Relaxed crystal structures

GeSbSe (C2/m), relaxed in rev-vdW-DF2:
{"group": "C2/m", "cell": {"a": 11.529, "b": 4.185, "c": 7.042, "beta": 90.56}, "sites": [["Ge", "4i", 0.0577, 0, 0.2938], ["Sb", "4i", 0.3822, 0, 0.9285], ["Se", "4i", 0.1447, 0, 0.609]]}

GeSbS (C2/m), relaxed in rev-vdW-DF2:
{"group": "C2/m", "cell": {"a": 11.233, "b": 4.182, "c": 6.934, "beta": 91.18}, "sites": [["Ge", "4i", 0.0574, 0, 0.3016], ["Sb", "4i", 0.3802, 0, 0.9206], ["S", "4i", 0.1376, 0, 0.6068]]}

SnSbSe (C2/m), relaxed in rev-vdW-DF2:
{"group": "C2/m", "cell": {"a": 11.769, "b": 4.441, "c": 7.282, "beta": 91.86}, "sites": [["Sn", "4i", 0.0677, 0, 0.2904], ["Sb", "4i", 0.3803, 0, 0.9451], ["Se", "4i", 0.1483, 0, 0.6276]]}

GeAsSe (C2/m), relaxed in rev-vdW-DF2:
{"group": "C2/m", "cell": {"a": 11.41, "b": 3.883, "c": 6.781, "beta": 93.41}, "sites": [["Ge", "4i", 0.0537, 0, 0.2895], ["As", "4i", 0.3971, 0, 0.9248], ["Se", "4i", 0.1482, 0, 0.6172]]}

GeSbTe (C2/m), relaxed in rev-vdW-DF2:
{"group": "C2/m", "cell": {"a": 12.123, "b": 4.177, "c": 7.226, "beta": 89.14}, "sites": [["Ge", "4i", 0.0614, 0, 0.2805], ["Sb", "4i", 0.3856, 0, 0.9461], ["Te", "4i", 0.1508, 0, 0.6157]]}

GeAsTe (C2/m), relaxed in rev-vdW-DF2:
{"group": "C2/m", "cell": {"a": 12.102, "b": 3.903, "c": 6.989, "beta": 93.04}, "sites": [["Ge", "4i", 0.0563, 0, 0.2789], ["As", "4i", 0.4019, 0, 0.9362], ["Te", "4i", 0.1545, 0, 0.6305]]}
